Relaxed point defects in In2WO6 (P212121)

Each is one defect in a periodic cell, named by the atoms that it adds and removes. Nearby atoms may have rearranged, and its site needn't be the most stable one. Unless it was free, the lattice is the bulk crystal's, which may come from another functional.

Zn in place of one In atom (In31O96W16Zn, charge -1), relaxed in r2SCAN:
144
Lattice="9.6609 0 0 4.8304 -8.9219 0 0 0 -20.5361" pbc="T T T"
O 10.999 -4.68 -20.256
O 5.858 -7.559 -20.197
O 6.147 -4.642 -20.219
O 10.738 -7.595 -20.136
O 1.115 -1.398 -20.047
O 5.93 -1.408 -20.023
W 0.022 -0.013 -19.382
In 4.845 -3.297 -19.251
In 9.658 -3.306 -19.341
W 4.856 -0.045 -19.294
In 7.229 -6.359 -19.184
In 12.119 -6.337 -19.207
O 3.799 -1.493 -18.614
O 8.67 -1.497 -18.628
O 8.598 -7.67 -18.304
O 13.409 -7.698 -18.304
O 3.541 -4.666 -18.248
O 8.361 -4.654 -18.244
O 10.734 -8.771 -17.693
O 5.919 -8.732 -17.733
O 6.205 -3.079 -17.551
O 11.02 -3.115 -17.59
O 11.008 -5.855 -17.411
O 6.168 -5.832 -17.402
In 7.316 -1.26 -17.051
In 2.401 -1.272 -17.048
W 2.43 -4.433 -16.69
W 7.287 -4.419 -16.69
In 4.826 -7.256 -16.448
In 9.652 -7.248 -16.427
O 3.502 -2.955 -16.083
O 8.359 -2.957 -16.066
O 8.317 -8.832 -15.707
O 13.162 -8.827 -15.693
O 3.518 -5.696 -15.718
O 8.349 -5.694 -15.709
O 6.173 -4.363 -15.107
O 10.995 -4.374 -15.11
O 1.311 -1.245 -15.099
O 6.156 -1.245 -15.103
O 6.138 -7.429 -14.749
O 10.968 -7.43 -14.745
In 4.829 -2.8 -14.408
In 9.664 -2.797 -14.385
W 7.212 -8.891 -14.15
W 12.037 -8.9 -14.143
In 7.214 -5.738 -13.799
In 12.058 -5.747 -13.8
O 3.499 -1.381 -13.417
O 8.328 -1.381 -13.404
O 8.287 -7.558 -13.242
O 13.117 -7.561 -13.236
O 3.74 -4.3 -13.098
O 8.573 -4.303 -13.096
O 1.301 -0.198 -12.569
O 6.126 -0.199 -12.566
O 5.877 -3.21 -12.505
O 10.716 -3.214 -12.502
O 5.846 -5.955 -12.199
O 10.676 -5.962 -12.205
In 2.414 -1.875 -11.642
In 7.239 -1.882 -11.636
In 4.814 -7.775 -11.542
In 9.64 -7.78 -11.537
W 4.808 -4.508 -11.507
W 9.641 -4.519 -11.511
O 3.727 -5.869 -10.769
O 8.558 -5.875 -10.77
O 3.747 -3.14 -10.656
O 8.577 -3.148 -10.66
O 3.519 -0.215 -10.544
O 8.349 -0.208 -10.55
O 5.942 -4.254 -9.991
O 10.774 -4.262 -9.995
O 1.33 -1.332 -9.877
O 6.166 -1.327 -9.874
O 6.142 -7.516 -9.773
O 10.975 -7.514 -9.769
W 7.208 -8.879 -9.02
W 12.054 -8.871 -9.024
In 7.231 -5.613 -8.992
In 12.062 -5.613 -8.99
In 4.82 -2.574 -8.887
In 9.652 -2.598 -8.893
O 8.261 -7.433 -8.345
O 13.098 -7.43 -8.336
O 3.729 -4.27 -7.984
O 8.551 -4.273 -7.974
O 3.458 -1.245 -8.021
O 8.306 -1.243 -8.036
O 1.313 -0.158 -7.442
O 6.156 -0.161 -7.441
O 5.872 -5.839 -7.293
O 10.708 -5.832 -7.294
O 5.927 -3.078 -7.12
O 10.74 -3.082 -7.125
In 9.63 -7.642 -6.75
In 4.784 -7.658 -6.706
W 4.808 -4.491 -6.406
W 9.629 -4.494 -6.379
In 2.386 -1.653 -6.113
In 7.282 -1.643 -6.128
O 8.551 -5.963 -5.797
O 3.719 -5.946 -5.795
O 3.734 -3.213 -5.465
O 8.559 -3.232 -5.436
O 3.754 -0.086 -5.429
O 8.576 -0.075 -5.399
O 5.935 -7.689 -4.816
O 10.761 -7.678 -4.822
O 5.903 -4.566 -4.829
O 10.736 -4.562 -4.831
O 1.081 -1.498 -4.45
O 5.934 -1.495 -4.472
In 7.23 -6.141 -4.104
In 12.086 -6.143 -4.105
W 4.866 -0.024 -3.858
W 4.864 -8.905 -3.763
In 4.848 -3.167 -3.542
In 9.691 -3.173 -3.48
O 8.577 -7.544 -3.129
O 13.445 -7.513 -3.085
O 3.782 -1.362 -2.977
O 8.595 -1.362 -2.966
O 3.486 -4.595 -2.877
O 8.304 -4.627 -2.851
O 5.959 -8.746 -2.266
O 10.772 -8.739 -2.288
O 6.171 -5.756 -2.18
O 11.022 -5.715 -2.242
O 6.194 -2.987 -1.927
O 11.075 -2.987 -1.902
Zn 4.843 -7.016 -1.374
In 9.666 -7.028 -1.363
W 7.203 -4.459 -1.255
In 2.443 -1.181 -1.266
In 7.261 -1.192 -1.262
W 2.497 -4.453 -1.246
O 3.54 -5.818 -0.46
O 3.55 -3.068 -0.504
O 8.337 -3.065 -0.544
O 8.336 -5.769 -0.377
O 8.552 -8.716 -0.277
O 13.353 -8.734 -0.288

Zn in place of one In atom (In31O96W16Zn, charge +1), loosely relaxed in r2SCAN:
144
Lattice="9.6609 0 0 4.8304 -8.9219 0 0 0 -20.5361" pbc="T T T"
O 6.104 -4.684 -20.285
O 10.935 -4.73 -20.306
O 10.794 -7.67 -20.182
O 5.915 -7.643 -20.15
O 5.917 -1.455 -20.037
O 1.092 -1.444 -20.003
In 4.836 -3.331 -19.254
In 9.676 -3.346 -19.312
W 4.856 -0.075 -19.287
W 9.655 -0.069 -19.278
In 7.237 -6.349 -19.181
In 12.061 -6.332 -19.186
O 3.791 -1.499 -18.626
O 8.625 -1.521 -18.623
O 8.628 -7.671 -18.338
O 13.421 -7.683 -18.322
O 8.343 -4.656 -18.254
O 3.516 -4.671 -18.248
O 5.899 -8.771 -17.698
O 10.748 -8.781 -17.712
O 6.181 -3.104 -17.553
O 11.015 -3.113 -17.573
O 6.162 -5.854 -17.402
O 10.99 -5.859 -17.396
In 2.424 -1.29 -17.021
In 7.272 -1.298 -17.012
W 2.429 -4.431 -16.678
W 7.275 -4.439 -16.674
In 9.653 -7.258 -16.416
In 4.82 -7.25 -16.417
O 3.513 -2.967 -16.078
O 8.351 -2.971 -16.073
O 8.318 -8.828 -15.721
O 13.155 -8.833 -15.706
O 3.516 -5.696 -15.715
O 8.345 -5.7 -15.713
O 6.172 -4.368 -15.094
O 10.999 -4.367 -15.099
O 1.32 -1.237 -15.09
O 6.155 -1.243 -15.085
O 6.146 -7.414 -14.733
O 10.974 -7.429 -14.733
In 4.833 -2.795 -14.393
In 9.665 -2.787 -14.395
W 7.214 -8.877 -14.146
W 12.048 -8.892 -14.136
In 7.244 -5.722 -13.773
In 12.08 -5.742 -13.805
O 3.518 -1.363 -13.416
O 8.347 -1.371 -13.402
O 8.311 -7.544 -13.264
O 13.137 -7.551 -13.247
O 3.738 -4.282 -13.072
O 8.599 -4.276 -13.089
O 1.326 -0.179 -12.556
O 5.872 -3.191 -12.475
O 10.734 -3.178 -12.485
O 6.156 -0.189 -12.548
O 5.852 -5.935 -12.186
O 10.721 -5.933 -12.197
In 4.821 -7.756 -11.556
In 9.661 -7.749 -11.573
In 2.463 -1.85 -11.639
In 7.271 -1.887 -11.636
W 4.813 -4.5 -11.495
W 9.706 -4.483 -11.514
O 8.596 -5.874 -10.822
O 3.741 -5.857 -10.731
O 8.591 -3.155 -10.631
O 3.735 -3.146 -10.608
O 3.557 -0.178 -10.543
O 8.374 -0.187 -10.54
O 10.791 -4.253 -9.959
O 5.94 -4.248 -9.961
O 1.386 -1.309 -9.863
O 6.201 -1.328 -9.858
O 6.173 -7.472 -9.785
O 10.999 -7.485 -9.771
W 12.043 -8.837 -9.056
In 7.33 -5.574 -9.101
W 7.237 -8.82 -9.045
In 12.123 -5.537 -8.932
In 4.818 -2.551 -8.874
In 9.676 -2.544 -8.895
O 8.293 -7.38 -8.343
O 13.092 -7.374 -8.307
O 8.597 -4.26 -7.972
O 3.517 -1.166 -8.004
O 8.361 -1.178 -8.029
O 3.738 -4.156 -7.799
O 6.163 -0.161 -7.457
O 1.334 -0.105 -7.46
O 5.969 -5.864 -7.292
O 10.731 -5.827 -7.257
O 6.052 -3.152 -7.205
O 10.769 -3.049 -7.103
In 4.733 -7.698 -6.724
In 9.632 -7.657 -6.73
W 5.045 -4.569 -6.411
W 9.651 -4.49 -6.393
In 7.277 -1.672 -6.218
In 2.399 -1.585 -6.183
O 8.568 -5.933 -5.753
O 3.769 -5.818 -5.744
O 8.413 -8.876 -5.387
O 8.563 -3.217 -5.439
O 4.25 -2.66 -5.363
O 8.505 -0.1 -5.405
O 5.388 -1.778 -4.905
O 10.701 -7.823 -4.815
O 5.859 -7.67 -4.834
O 5.914 -4.484 -4.783
O 10.784 -4.541 -4.835
O 1.078 -1.498 -4.498
In 12.027 -6.22 -4.137
In 7.195 -6.121 -4.12
W 9.671 -0.063 -3.835
W 4.609 -0.029 -3.783
In 9.673 -3.213 -3.508
Zn 4.818 -3.301 -3.325
O 8.48 -7.555 -3.059
O 13.391 -7.569 -3.121
O 3.723 -1.432 -2.966
O 8.563 -1.392 -2.999
O 3.457 -4.596 -2.874
O 8.321 -4.667 -2.842
O 10.738 -8.879 -2.416
O 5.93 -8.788 -2.298
O 11.023 -5.777 -2.267
O 6.168 -5.755 -2.247
O 6.207 -2.997 -2.001
O 11.024 -2.986 -1.911
In 4.83 -7.076 -1.351
In 9.68 -7.017 -1.312
W 2.459 -4.426 -1.29
W 7.217 -4.414 -1.269
In 2.403 -1.193 -1.183
In 7.233 -1.187 -1.249
O 3.495 -3.08 -0.482
O 8.317 -3.068 -0.529
O 3.493 -5.79 -0.415
O 8.291 -5.788 -0.404
O 13.389 -8.755 -0.298
O 8.581 -8.729 -0.31

Zn in place of one In atom (In31O96W16Zn, charge +3, atomic moments summing to 1.7 μB), loosely relaxed in r2SCAN:
144
Lattice="9.6609 0 0 4.8304 -8.9219 0 0 0 -20.5361" pbc="T T T"
O 10.987 -4.545 -20.281
O 4.826 -3.45 -20.329
O 5.863 -7.453 -20.13
O 10.581 -7.484 -20.083
O 1.096 -1.355 -20.112
O 6.064 -1.228 -20.114
W 0.041 -0.015 -19.309
In 12.065 -6.387 -19.177
In 9.631 -3.298 -19.235
W 4.916 -0.183 -19.215
In 7.334 -6.481 -19.042
O 3.825 -1.556 -18.574
O 8.692 -1.473 -18.619
O 13.405 -7.711 -18.287
O 8.347 -4.698 -18.274
O 8.645 -7.764 -18.202
O 3.42 -4.796 -18.186
Zn 4.589 -3.313 -17.961
O 5.958 -8.71 -17.761
O 10.804 -8.829 -17.696
O 10.999 -3.112 -17.548
O 6.359 -3.037 -17.479
O 10.902 -5.895 -17.369
O 6.16 -5.794 -17.411
In 2.387 -1.283 -16.983
In 7.411 -1.258 -16.957
W 11.924 -4.532 -16.624
W 7.372 -4.449 -16.606
In 4.818 -7.195 -16.406
In 9.635 -7.374 -16.336
O 3.557 -3.005 -16.164
O 8.462 -3.001 -16.057
O 8.328 -8.909 -15.672
O 13.2 -8.8 -15.666
O 3.458 -5.699 -15.671
O 8.388 -5.735 -15.69
O 6.199 -4.379 -15.109
O 1.302 -1.238 -15.09
O 6.188 -1.247 -15.084
O 10.981 -4.356 -15.037
O 6.17 -7.418 -14.754
O 10.985 -7.428 -14.711
In 4.819 -2.787 -14.411
In 9.67 -2.75 -14.314
W 7.196 -8.889 -14.099
W 12.048 -8.894 -14.097
In 12.089 -5.763 -13.718
In 7.232 -5.745 -13.748
O 3.499 -1.393 -13.411
O 8.342 -1.373 -13.374
O 8.307 -7.566 -13.249
O 13.148 -7.571 -13.221
O 3.757 -4.284 -13.106
O 8.583 -4.298 -13.085
O 1.304 -0.209 -12.551
O 5.89 -3.224 -12.519
O 10.721 -3.221 -12.474
O 6.14 -0.207 -12.548
O 5.857 -5.972 -12.179
O 10.691 -5.962 -12.169
In 2.449 -1.91 -11.643
In 7.251 -1.913 -11.634
In 4.812 -7.782 -11.515
In 9.652 -7.775 -11.546
W 4.83 -4.513 -11.522
W 9.648 -4.516 -11.495
O 3.731 -5.883 -10.8
O 8.56 -5.897 -10.791
O 3.748 -3.177 -10.643
O 8.567 -3.175 -10.631
O 3.551 -0.225 -10.557
O 8.369 -0.241 -10.539
O 5.948 -4.254 -9.992
O 10.765 -4.255 -9.967
O 1.38 -1.334 -9.887
O 6.185 -1.338 -9.876
O 6.151 -7.528 -9.756
O 10.971 -7.527 -9.761
W 7.257 -8.88 -9.057
W 12.048 -8.88 -9.052
In 7.251 -5.627 -9.067
In 12.091 -5.614 -9.056
In 4.835 -2.587 -8.921
In 9.672 -2.546 -8.923
O 8.287 -7.422 -8.37
O 13.106 -7.417 -8.397
O 3.749 -4.28 -7.97
O 8.569 -4.28 -7.982
O 3.532 -1.228 -8.031
O 8.343 -1.228 -8.022
O 1.367 -0.196 -7.449
O 6.191 -0.18 -7.43
O 5.949 -5.834 -7.306
O 10.764 -5.841 -7.294
O 5.949 -3.101 -7.14
O 10.783 -3.094 -7.141
In 4.834 -7.676 -6.881
In 9.647 -7.675 -6.802
W 4.858 -4.518 -6.46
W 9.668 -4.507 -6.492
In 2.484 -1.686 -6.194
In 7.278 -1.711 -6.193
O 3.79 -6.01 -5.883
O 8.622 -5.982 -5.829
O 8.62 -3.229 -5.46
O 8.545 -0.074 -5.451
O 3.776 -3.261 -5.437
O 3.752 -0.084 -5.42
O 5.9 -7.672 -4.905
O 10.746 -7.697 -4.834
O 5.935 -4.617 -4.812
O 10.797 -4.576 -4.84
O 5.948 -1.504 -4.479
O 1.177 -1.385 -4.504
In 7.259 -6.215 -4.268
In 12.094 -6.158 -4.321
W 4.811 -8.885 -3.951
W 4.888 -0.066 -3.9
In 9.871 -3.062 -3.687
In 4.847 -3.223 -3.549
O 13.365 -7.492 -3.191
O 8.522 -7.547 -3.145
O 8.532 -4.574 -2.956
O 8.701 -1.365 -2.975
O 3.805 -1.388 -2.928
O 3.443 -4.635 -2.812
O 10.76 -8.717 -2.304
O 5.909 -8.587 -2.349
O 10.79 -5.831 -2.243
O 6.162 -5.588 -2.145
O 6.288 -2.985 -1.984
O 11.189 -2.973 -1.915
W 7.48 -4.395 -1.536
In 4.797 -7.019 -1.391
W 11.84 -4.666 -1.405
In 2.32 -1.013 -1.376
In 9.446 -7.258 -1.284
In 7.311 -1.118 -1.328
O 3.413 -5.758 -0.458
O 8.288 -3.096 -0.461
O 8.126 -5.731 -0.374
O 3.839 -3.085 -0.424
O 13.392 -8.655 -0.301
O 8.472 -8.804 -0.198

Zn in place of one In atom (In31O96W16Zn, charge +2, atomic moments summing to 0.9 μB), loosely relaxed in r2SCAN:
144
Lattice="9.6609 0 0 4.8304 -8.9219 0 0 0 -20.5361" pbc="T T T"
O 6.123 -4.608 -20.368
O 10.751 -7.577 -20.182
O 5.79 -7.528 -20.185
O 10.941 -4.637 -20.242
O 5.925 -1.388 -20.066
O 1.145 -1.388 -20.015
W 0.049 -0.032 -19.298
W 4.87 -0.007 -19.275
In 7.205 -6.364 -19.197
In 4.841 -3.287 -19.241
In 12.077 -6.346 -19.123
In 9.764 -3.304 -19.076
O 3.819 -1.46 -18.632
O 8.68 -1.486 -18.588
O 13.422 -7.703 -18.278
O 8.622 -7.634 -18.323
O 8.327 -4.662 -18.29
O 3.524 -4.643 -18.245
O 5.974 -8.712 -17.741
O 10.761 -8.729 -17.715
O 6.205 -3.067 -17.585
O 11.078 -3.046 -17.483
O 6.147 -5.819 -17.432
O 10.999 -5.8 -17.381
In 7.294 -1.26 -17.019
In 2.476 -1.243 -17.003
W 7.267 -4.419 -16.681
W 2.509 -4.428 -16.615
In 4.852 -7.259 -16.421
In 9.665 -7.215 -16.396
O 8.37 -2.968 -16.102
O 3.568 -2.949 -16.066
O 8.344 -8.8 -15.699
O 13.178 -8.822 -15.697
O 3.551 -5.695 -15.693
O 8.334 -5.68 -15.729
O 11.028 -4.36 -15.083
O 6.167 -4.35 -15.122
O 1.334 -1.219 -15.095
O 6.167 -1.221 -15.108
O 6.152 -7.409 -14.739
O 10.996 -7.402 -14.733
In 4.858 -2.758 -14.376
In 9.675 -2.78 -14.406
W 7.222 -8.877 -14.125
W 12.065 -8.876 -14.137
In 7.209 -5.728 -13.793
In 12.055 -5.736 -13.745
O 3.513 -1.36 -13.4
O 8.344 -1.372 -13.415
O 13.138 -7.552 -13.229
O 8.301 -7.533 -13.248
O 3.747 -4.282 -13.096
O 8.569 -4.294 -13.11
O 1.318 -0.18 -12.557
O 6.142 -0.196 -12.569
O 5.887 -3.217 -12.496
O 10.697 -3.207 -12.505
O 5.855 -5.954 -12.18
O 10.677 -5.95 -12.167
In 2.41 -1.898 -11.652
In 7.247 -1.876 -11.659
In 9.641 -7.77 -11.564
In 4.819 -7.776 -11.526
W 4.813 -4.514 -11.516
W 9.612 -4.505 -11.52
O 3.717 -5.882 -10.794
O 8.542 -5.867 -10.772
O 8.549 -3.148 -10.654
O 3.728 -3.159 -10.646
O 3.524 -0.202 -10.548
O 8.346 -0.216 -10.539
O 5.912 -4.258 -9.966
O 10.745 -4.229 -9.984
O 1.337 -1.31 -9.89
O 6.16 -1.345 -9.88
O 10.94 -7.527 -9.764
O 6.121 -7.512 -9.729
W 12.02 -8.888 -9.053
In 12.04 -5.613 -9.077
W 7.235 -8.875 -9.047
In 7.231 -5.6 -9.006
In 4.8 -2.593 -8.907
In 9.645 -2.556 -8.925
O 8.265 -7.419 -8.355
O 13.046 -7.412 -8.363
O 8.525 -4.222 -7.952
O 3.461 -1.25 -8.026
O 8.31 -1.229 -8.019
O 3.68 -4.303 -7.945
O 1.327 -0.166 -7.425
O 6.139 -0.205 -7.449
O 5.89 -5.811 -7.26
O 10.721 -5.792 -7.312
O 5.865 -3.124 -7.12
O 10.729 -3.051 -7.118
In 4.811 -7.625 -6.876
In 9.668 -7.637 -6.806
W 4.732 -4.518 -6.399
W 9.654 -4.478 -6.44
In 7.213 -1.769 -6.22
In 2.395 -1.643 -6.141
O 8.581 -5.976 -5.869
O 3.706 -6.005 -5.792
O 3.749 -0.076 -5.453
O 8.458 -0.068 -5.479
O 3.707 -3.227 -5.422
O 8.547 -3.237 -5.395
O 10.807 -7.685 -4.863
O 5.873 -7.694 -4.845
O 5.845 -4.624 -4.753
O 10.705 -4.545 -4.815
O 5.951 -1.494 -4.488
O 1.047 -1.439 -4.453
In 7.257 -6.152 -4.278
In 12.063 -6.095 -4.094
W 14.352 -8.915 -4.019
W 4.877 -0.023 -3.936
In 4.825 -3.163 -3.514
In 9.676 -3.179 -3.514
O 8.632 -7.458 -3.251
O 13.474 -7.556 -3.048
O 3.82 -1.32 -2.949
O 8.68 -1.302 -2.882
O 3.525 -4.651 -2.806
O 8.097 -4.662 -2.801
O 6.151 -8.67 -2.357
O 10.77 -8.639 -2.344
O 10.963 -5.666 -2.243
O 6.478 -7.359 -2.123
O 11.073 -2.954 -1.94
O 6.254 -2.95 -1.928
In 9.611 -7.043 -1.393
In 7.168 -1.005 -1.275
Zn 4.509 -7.15 -1.218
W 2.415 -4.448 -1.21
In 2.549 -1.254 -1.153
W 7.426 -4.176 -1.098
O 8.233 -5.773 -0.465
O 3.539 -3.085 -0.496
O 3.449 -5.794 -0.386
O 8.509 -2.96 -0.416
O 13.365 -8.76 -0.264
O 8.551 -8.671 -0.281

Zn in place of one In atom (In31O96W16Zn, atomic moments summing to 0.8 μB), loosely relaxed in r2SCAN:
144
Lattice="9.6609 0 0 4.8304 -8.9219 0 0 0 -20.5361" pbc="T T T"
O 10.958 -4.668 -20.28
O 5.886 -7.572 -20.203
O 6.129 -4.658 -20.238
O 10.749 -7.601 -20.144
O 1.108 -1.407 -20.04
O 5.927 -1.42 -20.013
W 0.016 -0.006 -19.373
In 9.65 -3.295 -19.313
W 4.872 -0.045 -19.272
In 7.239 -6.364 -19.174
In 12.089 -6.332 -19.179
In 4.837 -3.312 -19.242
O 3.797 -1.488 -18.623
O 8.657 -1.485 -18.634
O 8.606 -7.676 -18.297
O 13.42 -7.684 -18.318
O 3.519 -4.665 -18.251
O 8.352 -4.654 -18.249
O 10.754 -8.76 -17.694
O 5.917 -8.726 -17.736
O 6.198 -3.078 -17.555
O 11.015 -3.105 -17.583
O 6.162 -5.831 -17.409
O 10.989 -5.846 -17.403
In 2.402 -1.263 -17.048
In 7.315 -1.27 -17.041
W 2.425 -4.421 -16.678
W 7.279 -4.421 -16.687
In 4.824 -7.252 -16.444
In 9.65 -7.241 -16.412
O 3.504 -2.953 -16.088
O 8.356 -2.961 -16.071
O 8.323 -8.831 -15.711
O 13.16 -8.826 -15.697
O 3.51 -5.695 -15.721
O 8.341 -5.692 -15.71
O 6.165 -4.364 -15.109
O 10.992 -4.369 -15.104
O 1.314 -1.24 -15.103
O 6.156 -1.241 -15.102
O 6.138 -7.426 -14.747
O 10.967 -7.429 -14.735
In 4.829 -2.794 -14.41
In 9.661 -2.787 -14.389
W 7.214 -8.887 -14.152
W 12.041 -8.899 -14.144
In 7.212 -5.736 -13.797
In 12.058 -5.749 -13.8
O 3.503 -1.378 -13.419
O 8.331 -1.378 -13.4
O 8.29 -7.555 -13.247
O 13.121 -7.56 -13.238
O 3.739 -4.3 -13.102
O 8.571 -4.299 -13.097
O 1.307 -0.201 -12.568
O 6.135 -0.2 -12.559
O 5.875 -3.215 -12.504
O 10.711 -3.215 -12.503
O 5.846 -5.961 -12.196
O 10.684 -5.958 -12.196
In 2.416 -1.881 -11.653
In 4.812 -7.782 -11.552
In 7.237 -1.887 -11.638
In 9.648 -7.772 -11.549
W 4.804 -4.518 -11.52
W 9.64 -4.516 -11.516
O 3.725 -5.881 -10.772
O 8.558 -5.881 -10.776
O 3.733 -3.154 -10.66
O 8.569 -3.154 -10.655
O 3.533 -0.21 -10.55
O 8.366 -0.217 -10.528
O 5.929 -4.258 -9.99
O 10.764 -4.26 -9.988
O 1.346 -1.327 -9.879
O 6.181 -1.334 -9.861
O 6.145 -7.514 -9.772
O 10.982 -7.523 -9.752
W 7.226 -8.867 -9.043
W 12.065 -8.878 -9.017
In 7.231 -5.61 -9.012
In 12.057 -5.628 -9.01
In 4.809 -2.585 -8.915
In 9.653 -2.582 -8.911
O 8.269 -7.424 -8.346
O 13.105 -7.44 -8.312
O 3.702 -4.283 -7.973
O 8.539 -4.265 -7.97
O 8.317 -1.252 -8.008
O 3.482 -1.239 -8.035
O 1.337 -0.16 -7.443
O 6.17 -0.18 -7.421
O 5.874 -5.838 -7.29
O 10.711 -5.833 -7.287
O 5.891 -3.106 -7.146
O 10.736 -3.084 -7.133
In 4.832 -7.661 -6.719
In 9.64 -7.658 -6.749
W 4.782 -4.511 -6.413
W 9.629 -4.494 -6.408
In 2.417 -1.659 -6.166
In 7.229 -1.73 -6.165
O 3.719 -5.99 -5.788
O 8.569 -5.976 -5.798
O 3.711 -3.233 -5.451
O 8.535 -3.253 -5.434
O 8.633 -0.17 -5.388
O 3.76 -0.098 -5.427
O 5.911 -7.665 -4.774
O 10.82 -7.716 -4.833
O 5.894 -4.56 -4.842
O 10.724 -4.516 -4.829
O 0.954 -1.425 -4.589
O 5.937 -1.514 -4.48
In 7.255 -6.1 -4.115
In 12.039 -6.088 -4.131
W 4.875 -0.043 -3.854
W 4.918 -8.812 -3.605
In 4.844 -3.189 -3.53
In 9.653 -3.15 -3.499
O 8.608 -7.532 -3.164
O 13.424 -7.496 -3.074
O 3.774 -1.367 -2.984
O 3.483 -4.625 -2.865
O 8.656 -1.313 -2.914
O 8.311 -4.619 -2.844
O 10.775 -8.756 -2.289
O 6.077 -8.761 -2.239
O 6.171 -5.742 -2.205
O 11.007 -5.724 -2.247
O 11.091 -2.966 -1.957
O 6.205 -2.977 -1.932
In 9.656 -7.046 -1.359
Zn 4.851 -6.91 -1.287
W 2.45 -4.457 -1.249
W 7.211 -4.453 -1.243
In 2.515 -1.236 -1.172
In 7.254 -1.189 -1.226
O 3.541 -3.081 -0.503
O 8.33 -3.059 -0.536
O 3.507 -5.786 -0.424
O 8.328 -5.773 -0.384
O 8.572 -8.703 -0.273
O 13.368 -8.718 -0.299

One O vacancy (In32O95W16, charge +2), loosely relaxed in r2SCAN:
143
Lattice="9.6609 0 0 4.8304 -8.9219 0 0 0 -20.5361" pbc="T T T"
O 10.937 -4.753 -20.254
O 6.102 -4.548 -20.284
O 5.877 -7.593 -20.153
O 10.698 -7.749 -20.094
O 1.1 -1.428 -20.037
In 9.665 -3.341 -19.278
W 9.67 -0.084 -19.318
In 7.055 -6.162 -19.22
In 4.704 -3.466 -19.167
W 9.397 -8.708 -19.085
In 12.043 -6.408 -19.149
O 3.931 -1.481 -18.655
O 8.593 -1.513 -18.644
O 13.406 -7.741 -18.298
O 8.414 -7.508 -18.229
O 3.463 -4.789 -18.202
O 8.31 -4.642 -18.243
O 5.918 -8.807 -17.736
O 10.68 -8.773 -17.733
O 6.169 -3.052 -17.614
O 11.034 -3.136 -17.593
O 10.927 -5.915 -17.357
O 6.083 -5.79 -17.395
In 2.386 -1.343 -16.966
In 7.275 -1.247 -17.009
W 7.244 -4.385 -16.659
W 12.042 -4.499 -16.61
In 4.815 -7.266 -16.428
In 9.627 -7.217 -16.204
O 3.485 -3.005 -16.088
O 8.336 -2.947 -16.073
O 8.302 -8.836 -15.747
O 13.144 -8.818 -15.699
O 3.486 -5.717 -15.681
O 8.286 -5.667 -15.708
O 10.945 -4.409 -15.085
O 6.137 -4.328 -15.114
O 1.29 -1.24 -15.079
O 6.145 -1.21 -15.107
O 6.141 -7.407 -14.762
O 10.999 -7.396 -14.662
In 4.817 -2.753 -14.392
In 9.645 -2.792 -14.362
W 7.181 -8.87 -14.114
W 12.065 -8.901 -14.094
In 7.188 -5.71 -13.766
In 12.084 -5.744 -13.705
O 3.489 -1.356 -13.423
O 8.328 -1.383 -13.39
O 8.306 -7.541 -13.294
O 13.15 -7.574 -13.221
O 3.743 -4.263 -13.104
O 8.574 -4.296 -13.102
O 1.301 -0.164 -12.566
O 6.127 -0.207 -12.56
O 5.89 -3.212 -12.515
O 10.714 -3.211 -12.506
O 5.832 -5.96 -12.192
O 10.68 -5.961 -12.168
In 2.423 -1.894 -11.642
In 7.235 -1.893 -11.613
In 4.805 -7.761 -11.484
In 9.641 -7.768 -11.542
W 4.818 -4.493 -11.506
W 9.637 -4.509 -11.497
O 3.714 -5.856 -10.795
O 8.545 -5.875 -10.793
O 8.572 -3.154 -10.645
O 3.756 -3.143 -10.646
O 3.514 -0.202 -10.582
O 8.352 -0.227 -10.544
O 5.951 -4.252 -9.996
O 10.771 -4.246 -9.994
O 1.349 -1.317 -9.893
O 6.163 -1.32 -9.87
O 10.969 -7.518 -9.764
O 6.144 -7.502 -9.749
W 7.239 -8.868 -9.044
W 12.045 -8.868 -9.025
In 7.25 -5.611 -9.013
In 12.078 -5.598 -9.018
In 4.849 -2.592 -8.887
In 9.662 -2.555 -8.904
O 8.286 -7.425 -8.367
O 13.109 -7.413 -8.383
O 3.51 -1.229 -8.052
O 3.744 -4.266 -7.957
O 8.58 -4.279 -7.988
O 8.315 -1.234 -8.028
O 1.355 -0.174 -7.45
O 6.184 -0.158 -7.419
O 5.921 -5.818 -7.293
O 10.745 -5.84 -7.313
O 10.781 -3.097 -7.158
O 5.938 -3.074 -7.109
In 4.829 -7.634 -6.824
In 9.651 -7.642 -6.777
W 4.835 -4.497 -6.397
W 9.667 -4.505 -6.443
In 2.477 -1.711 -6.209
In 7.293 -1.668 -6.133
O 3.782 -5.977 -5.791
O 8.595 -5.968 -5.81
O 8.616 -3.236 -5.464
O 8.654 -0.076 -5.464
O 3.76 -3.237 -5.42
O 3.765 -0.101 -5.439
O 6.001 -7.649 -4.857
O 10.794 -4.59 -4.854
O 10.762 -7.695 -4.819
O 5.94 -4.536 -4.814
O 1.216 -1.484 -4.501
O 5.967 -1.483 -4.437
In 12.106 -6.169 -4.131
In 7.293 -6.078 -4.134
W 0.162 -0.01 -3.956
W 4.847 -0.031 -3.894
In 9.796 -3.207 -3.583
In 4.87 -3.186 -3.502
O 13.434 -7.603 -3.149
O 8.574 -7.538 -3.13
O 8.72 -1.428 -3.136
O 3.798 -1.371 -2.958
O 3.527 -4.653 -2.785
O 8.344 -4.556 -2.833
O 5.962 -8.74 -2.3
O 10.765 -8.712 -2.271
O 6.201 -5.653 -2.236
O 11.04 -5.749 -2.219
O 11.078 -3.005 -1.911
O 6.238 -2.867 -1.885
In 7.437 -1.074 -1.594
In 9.656 -7.063 -1.364
In 4.843 -7.036 -1.41
W 7.296 -4.353 -1.275
In 2.431 -1.192 -1.291
W 2.442 -4.457 -1.225
O 8.371 -3.005 -0.525
O 8.3 -5.765 -0.389
O 3.496 -3.082 -0.425
O 13.368 -8.752 -0.315
O 3.504 -5.819 -0.35
O 8.558 -8.787 -0.229
